Relaxed surfaces of K5As4 (C2/m)

Miller indices refer to the conventional cell with roughly a = 11.5 Å, b = 5.2 Å, c = 10.4 Å, beta = 113.1°. A slab's termination, or an adsorbate's site, needn't be the most stable one. Unless it was free, the lattice is the bulk crystal's, which may come from another functional.

A (001) slab (16 As and 20 K atoms), relaxed in PBEsol:
36
Lattice="5.1256 0 0 0 11.5963 0 0 0 34.6362" pbc="T T F"
K 0 0.511 7.633
As 2.563 1.377 9.393
K 0 3.894 9.415
K 2.563 9.32 9.445
As 0 7.286 9.657
K 0 0.415 11.434
As 2.563 2.738 11.425
K 2.563 6.222 11.512
As 0 8.581 11.656
As 2.563 1.295 13.446
K 0 3.635 13.454
As 0 7.126 13.625
K 2.563 9.468 13.632
As 2.563 2.691 15.424
As 0 8.503 15.623
K 0 0.427 15.659
K 2.563 6.256 15.69
K 0 4.011 17.202
K 2.563 9.68 17.434
K 0 7.435 18.946
K 2.563 1.667 18.978
As 2.563 5.187 19.013
As 0 11 19.212
K 0 4.222 21.004
As 2.563 6.565 21.011
As 0 0.799 21.19
K 2.563 10.056 21.182
As 2.563 5.11 22.981
K 0 7.469 23.124
K 2.563 1.68 23.202
As 0 10.953 23.211
As 2.563 6.404 24.98
As 0 0.717 25.243
K 0 4.37 25.191
K 2.563 9.797 25.221
K 2.563 1.583 27.003

A (100) slab (12 As and 15 K atoms), relaxed in PBEsol:
27
Lattice="5.1256 0 0 0 10.3222 0 0 0 31.5368" pbc="T T F"
K 0 8.833 7.909
As 2.563 0.083 9.341
K 0 2.24 9.346
As 2.563 8.018 9.849
K 0 5.794 10.101
As 2.563 3.716 10.925
As 2.563 1.367 11.456
K 0 9.464 11.553
K 0 3.067 13.063
K 2.563 6.485 13.069
K 2.563 0.04 14.633
As 0 8.157 14.737
As 0 5.809 15.301
K 2.563 3.672 15.768
As 0 1.535 16.236
As 0 9.51 16.799
K 2.563 7.304 16.904
K 2.563 0.86 18.468
K 0 4.277 18.474
K 0 8.203 19.984
As 2.563 5.978 20.081
As 2.563 3.629 20.611
K 0 1.55 21.436
As 2.563 9.649 21.688
K 0 5.105 22.19
As 2.563 7.261 22.196
K 0 8.834 23.628

A (110) slab (24 As and 30 K atoms), relaxed in PBEsol:
54
Lattice="10.0485 0 0 3.4444 12.2018 0 0 0 29.4315" pbc="T T F"
K 12.922 11.598 8.285
K 6.346 1.48 8.414
K 8.661 7.419 8.435
K 2.359 2.625 8.954
K 4.353 8.292 9.118
As 9.48 10.537 9.531
As 7.629 4.291 9.594
As 9.153 2.404 9.833
As 11.17 8.834 9.831
As 5.601 11.464 10.112
As 3.792 5.301 10.354
As 7.283 9.737 10.36
As 5.474 3.614 10.592
K 10.51 5.345 11.114
K 12.231 11.545 11.505
K 4.846 0.462 11.896
K 6.551 6.55 11.953
K 1.338 1.805 12.387
K 2.869 7.725 12.558
K 9.56 9.255 12.831
K 7.842 3.111 12.899
K 3.955 4.248 13.548
K 5.634 10.355 13.46
As 8.932 6.105 14.24
As 7.231 0.009 14.326
As 10.564 4.324 14.456
As 12.267 10.387 14.574
As 3.426 1.066 14.857
As 5.128 7.129 14.975
As 8.462 11.445 15.106
As 6.76 5.348 15.191
K 11.737 7.205 15.883
K 10.058 1.098 15.971
K 7.851 8.343 16.533
K 6.133 2.198 16.601
K 2.774 3.729 16.873
K 4.306 9.648 17.044
K 9.142 4.903 17.479
K 10.847 10.991 17.535
K 6.906 12.11 17.926
K 5.183 6.108 18.318
As 10.218 7.839 18.84
As 8.41 1.716 19.071
As 1.851 6.153 19.078
As 3.487 12.191 19.32
As 4.523 2.619 19.6
As 6.54 9.049 19.598
As 8.064 7.162 19.837
As 6.212 0.916 19.9
K 1.291 3.161 20.314
K 3.285 8.828 20.478
K 7.031 4.035 20.996
K 9.347 9.973 21.018
K 6.215 12.057 21.147

A (20-1) slab (24 As and 30 K atoms), relaxed in PBEsol:
54
Lattice="5.1256 0 0 0 19.4324 0 0 0 32.6356" pbc="T T F"
K 0 19.148 7.633
K 2.563 6.262 8.785
K 0 15.677 8.79
As 2.563 17.908 9.173
As 0 8.191 9.571
K 0 11.561 9.736
K 2.563 2.038 9.874
As 0 4.257 10.114
As 2.563 13.947 10.063
As 2.563 16.264 10.99
As 0 6.472 11.195
K 0 18.522 11.482
K 2.563 8.887 11.558
As 0 2.593 11.914
As 2.563 12.415 11.933
K 2.563 4.74 12.436
K 0 14.521 12.369
K 0 10.855 13.512
K 2.563 1.141 13.562
K 0 7.182 14.532
K 2.563 16.859 14.484
As 0 18.995 15.024
As 2.563 9.32 15.077
K 0 3.142 15.383
K 2.563 12.874 15.404
As 2.563 5.388 15.814
As 0 15.103 15.829
As 2.563 7.644 16.821
As 0 17.361 16.807
K 2.563 0.158 17.232
K 0 9.889 17.253
As 2.563 3.711 17.559
As 0 13.469 17.612
K 0 5.849 18.104
K 2.563 15.605 18.151
K 0 2.176 19.124
K 2.563 11.89 19.073
K 2.563 8.292 20.2
K 0 17.943 20.267
As 2.563 0.617 20.703
As 0 10.439 20.722
K 2.563 4.145 21.077
K 0 13.942 21.154
As 0 6.559 21.441
As 2.563 16.2 21.645
As 0 8.774 22.521
As 2.563 18.517 22.572
K 2.563 10.994 22.761
K 0 1.47 22.899
As 0 4.841 23.065
As 2.563 14.556 23.462
K 0 16.787 23.846
K 2.563 6.769 23.85
K 0 13.316 25.002

A (001) slab (8 As and 10 K atoms), relaxed in PBEsol with the first 7 atoms held:
18
Lattice="5.1256 0 0 -2.5628 5.7982 0 0 0 33.0198" pbc="T T F"
K 0 3.611 13.522
As 2.563 1.275 13.568
As 2.563 2.699 15.525
K 0 0.431 15.702
K 0 3.946 17.318
K 2.563 1.664 18.934
As 2.563 5.194 19.112
K 0 0.7 7.51
As 2.563 1.441 9.473
K 0 3.763 9.608
K 0 0.425 11.505
As 2.563 2.735 11.557
As 0 0.794 21.091
K 0 4.247 21.122
As 2.563 5.2 23.097
K 2.563 1.77 23.245
As 0 0.709 25.052
K 0 4.303 25.521

A (111) slab (12 As and 15 K atoms), relaxed in PBEsol:
27
Lattice="6.3393 0 0 1.5373 11.4218 0 0 0 27.2693" pbc="T T F"
K 1.232 8.406 7.833
As 5.713 10.917 8.469
As 4.457 8.951 8.957
K 1.052 0.216 9.407
K 4.222 2.551 9.68
K 1.182 4.845 10.217
As 5.691 7.56 10.545
As 4.41 5.562 11.102
K 2.573 8.37 11.75
K 5.493 10.749 11.762
As 2.003 2.089 12.112
As 0.753 0.101 12.804
K 5.285 3.012 13.303
K 2.195 5.158 13.635
K 5.444 7.304 13.966
As 3.637 10.215 14.465
As 2.387 8.227 15.157
K 1.817 1.947 15.52
K 6.774 10.989 15.508
As 6.319 4.754 16.168
As 5.038 2.757 16.724
K 3.208 5.471 17.053
K 6.508 7.765 17.59
K 3.338 10.1 17.862
As 6.273 1.365 18.312
As 6.554 10.82 18.8
K 3.158 1.91 19.437

A (110) slab (12 As and 15 K atoms), relaxed in PBEsol with the first 9 atoms held:
27
Lattice="6.3393 0 0 -2.7299 9.6706 0 0 0 28.9388" pbc="T T F"
K 4.267 0.773 12.404
K 1.231 6.678 12.896
K 1.144 2.602 13.539
As -1.942 6.954 14.269
As -0.639 8.979 14.514
As 4.372 3.012 14.917
As -0.665 5.037 15.162
K 2.589 9.389 15.892
K 2.502 5.313 16.535
K -2.083 9.377 8.172
K 3.065 5.891 8.358
K 3.453 1.942 9.105
As -0.01 6.216 9.521
As 1.282 8.305 9.656
As 0.244 2.209 10.234
As 1.353 4.349 10.526
K -1.677 8.588 11.407
K 4.612 4.543 11.928
K 2.153 1.566 16.984
K -0.838 7.469 17.515
K -0.896 3.294 18.28
As 2.355 7.714 18.967
As 6.311 0.081 19.171
As 2.317 3.804 19.466
As 3.609 5.79 19.781
K 3.188 0.749 20.485
K 0.433 5.859 20.995

A (20-1) slab (12 As and 15 K atoms), relaxed in PBEsol with the first 11 atoms held:
27
Lattice="5.1256 0 0 2.5628 9.7162 0 0 0 31.5832" pbc="T T F"
K 2.563 4.768 12.419
K 2.563 1.105 13.472
K 5.126 7.159 14.524
As 2.563 9.299 15.038
K 5.126 3.127 15.404
As 2.563 5.383 15.827
As 2.563 7.649 16.809
K 2.563 0.188 17.231
As 2.563 3.733 17.598
K 5.126 5.873 18.111
K 5.126 2.21 19.164
K 2.563 9.355 7.545
K 2.563 5.945 8.825
As 5.126 8.174 9.225
K 2.563 1.969 9.849
As 5.126 4.213 10.075
As 5.126 6.52 11.032
K 2.563 8.772 11.492
As 5.126 2.645 11.936
K 2.563 8.298 20.221
As 2.563 0.694 20.733
K 2.563 4.136 21.132
As 5.126 6.548 21.465
As 5.126 8.761 22.513
K 5.126 1.432 22.938
As 5.126 4.848 23.105
K 2.563 6.775 23.907

A (112) slab (16 As and 20 K atoms), relaxed in PBEsol with the first 9 atoms held:
36
Lattice="6.3393 0 0 -0.5348 14.5378 0 0 0 28.8936" pbc="T T F"
As 2.065 1.121 13.863
As 0.018 7.288 13.932
K 1.889 4.483 14.147
K 3.339 12.747 14.159
K 0.123 10.614 14.447
K 5.231 2.207 14.747
K 3.247 8.481 14.734
As 5.055 5.57 15.031
As 0.228 13.94 14.962
As 3.996 0.354 7.874
K 5.337 12.293 7.908
K 3.736 3.619 8.073
K 0.847 1.332 8.654
As 2.22 13.137 8.901
As 3.506 12.153 10.739
As 2.005 3.768 10.824
K 3.924 0.997 11.115
K 1.988 7.087 11.188
K 5.36 9.406 11.182
K 0.403 13.206 11.717
K 5.27 4.775 11.791
As 2.273 10.376 11.847
As 0.763 1.993 11.956
As -0.016 4.648 16.93
As 4.274 10.887 17.026
K 1.85 1.958 17.188
K -0.187 7.984 17.195
K 4.52 14.157 17.581
K 1.166 11.779 17.677
K 3.15 5.629 17.837
As 5.046 2.901 17.984
As 3.037 9.107 18.157
As 4.311 8.098 19.975
K 6.101 4.963 20.405
As 3.12 6.379 21.01
K 1.109 8.829 20.956

A (012) slab (24 As and 30 K atoms), relaxed in PBEsol with the first 22 atoms held:
54
Lattice="11.5963 0 0 3.9463 14.0022 0 0 0 25.7805" pbc="T T F"
K 9.409 9.54 10.984
As 12.871 9.571 11.018
As 8.469 6.307 11.271
K 11.931 6.338 11.305
K 9.314 2.977 11.455
As 1.247 3.098 11.585
K 0 0 12.017
As 14.295 10.904 12.45
K 6.229 11.025 12.58
K 3.611 7.664 12.73
As 7.073 7.695 12.763
As 2.671 4.431 13.017
K 6.133 4.462 13.051
K 3.516 1.101 13.201
As 7.045 1.222 13.33
K 9.744 12.126 13.763
As 8.497 9.028 14.196
K 12.027 9.149 14.326
K 9.409 5.788 14.475
As 12.871 5.819 14.509
As 8.469 2.555 14.763
K 11.931 2.586 14.797
K 11.669 9.925 7.773
K 9.236 6.812 7.947
As 8.318 9.896 7.906
As 12.696 6.784 8.174
K 11.416 3.582 8.513
K 7.388 1.854 8.628
As 10.317 0.605 9.121
K 3.623 11.446 9.115
K 2.12 0.605 9.161
As 7.215 11.417 9.252
K 5.962 8.089 9.404
As 2.534 8.156 9.472
K 3.591 4.888 9.719
As 7.103 5.003 9.781
As 8.463 12.827 10.685
K 11.989 12.954 10.906
K 13.298 13.174 14.874
As 5.228 13.301 15.095
As 2.641 7.123 16
K 6.154 7.238 16.062
As 7.21 3.97 16.309
K 3.782 4.037 16.376
As 2.529 0.709 16.529
K 7.624 11.521 16.619
K 6.122 0.68 16.666
As 11.024 11.521 16.659
K 13.952 10.272 17.152
K 9.925 8.544 17.268
As 8.645 5.341 17.606
K 12.104 5.314 17.834
As 1.427 2.23 17.875
K 9.672 2.201 18.008

A (31-2) slab (32 As and 40 K atoms), relaxed in PBEsol:
72
Lattice="10.0485 0 0 -1.7846 19.1764 0 0 0 27.3284" pbc="T T F"
K 7.098 16.776 7.794
K 1.643 3.388 7.947
K 0.687 13 7.943
As 1.13 6.456 8.241
As 0.058 16.057 8.227
As 4.026 16.806 9.012
K 2.452 9.336 9.085
K 1.472 18.93 9.065
As 5.011 7.211 9.201
K 5.351 3.971 9.568
K 4.268 13.552 9.553
As 2.93 6.039 9.712
As 1.895 15.698 9.714
K 6.621 9.865 10.448
K 7.487 0.32 10.54
As 0.788 1.475 10.545
K 9.208 4.553 10.522
As -0.04 11.121 10.565
K 8.245 13.995 10.639
As 5.676 16.154 10.71
K -0.249 7.827 10.823
As 6.559 6.564 10.932
K -0.991 17.28 11.114
As 4.627 1.682 11.796
As 3.741 11.26 11.807
As 2.383 0.732 12.236
K 2.255 4.101 12.268
As 1.496 10.294 12.268
K 1.349 13.689 12.282
K 2.966 17.42 12.296
K 3.815 7.819 12.369
As 5.316 10.549 13.529
K 5.298 13.93 13.513
As 6.152 0.948 13.551
K 6.224 4.347 13.553
K 7.502 8.025 13.668
K 6.474 17.516 13.66
K 9.537 2.018 13.775
As -0.44 5.417 13.777
K 8.677 11.612 13.815
As -1.389 14.992 13.799
K 0.961 8.122 15.032
K 2.578 11.852 15.046
K 0.113 17.722 14.959
K 3.457 2.264 15.061
As 3.329 5.633 15.092
As 2.431 15.247 15.06
As 1.085 4.683 15.533
As 0.187 14.282 15.522
K 4.918 8.261 16.214
As 7.416 18.978 16.396
K 4.176 17.715 16.506
As 8.299 9.387 16.618
K 5.731 11.546 16.689
K 6.552 1.812 16.806
As 4.924 4.89 16.783
K 8.273 6.045 16.789
As 3.967 14.421 16.763
K 7.354 15.677 16.88
As 2.782 0.326 17.617
As 2.032 9.844 17.614
K 0.361 2.394 17.76
K -0.341 11.989 17.775
As -1.084 18.331 18.128
K 1.475 16.205 18.244
K 2.455 6.612 18.263
As -0.098 8.735 18.317
As 3.87 9.485 19.102
As 2.797 19.085 19.088
K 4.069 2.977 19.381
K 3.241 12.541 19.386
K 6.877 8.766 19.535

A (221) slab (20 As and 25 K atoms), relaxed in PBEsol with the first 20 atoms held:
45
Lattice="6.3393 0 0 -1.1925 20.6392 0 0 0 28.0778" pbc="T T F"
K -0.228 16.564 11.632
K 2.768 18.869 12.113
K 2.589 10.968 12.259
As 5.674 6.563 12.522
As 4.372 4.534 12.737
K -0.535 13.004 12.956
As 2.09 0.834 13.174
As -0.405 19.445 13.389
K 2.681 15.041 13.652
K 2.502 7.139 13.798
K 5.498 9.444 14.28
K 5.319 1.543 14.426
As 0.872 17.777 14.689
As -0.43 15.749 14.904
K 2.195 3.579 15.122
As 3.628 12.049 15.341
As 2.325 10.02 15.556
K 5.411 5.616 15.819
K 4.039 18.354 15.965
K 1.889 0.019 16.446
K 4.814 17.386 7.817
K 1.966 11.102 8.89
As 2.946 19.694 8.943
As 1.701 17.649 9.045
K 4.962 13.387 9.464
K 1.132 7.606 10.108
K -0.16 20.206 10.076
As 2.989 15.985 10.311
As 1.773 13.889 10.537
K 4.154 1.825 10.747
As 5.638 10.266 10.798
As 4.359 8.193 11.138
K 1.142 3.896 11.785
K 0.507 12.638 16.353
As 3.583 8.356 16.851
As 2.304 6.338 16.955
K 3.812 14.785 17.303
As -0.047 2.671 17.509
As 5.044 0.648 17.756
K 0.418 8.632 18.027
K 0.591 17.02 18.025
K 3.199 3.613 18.668
As 5.07 19.576 18.995
As 3.801 17.549 19.132
K 1.951 19.93 20.212
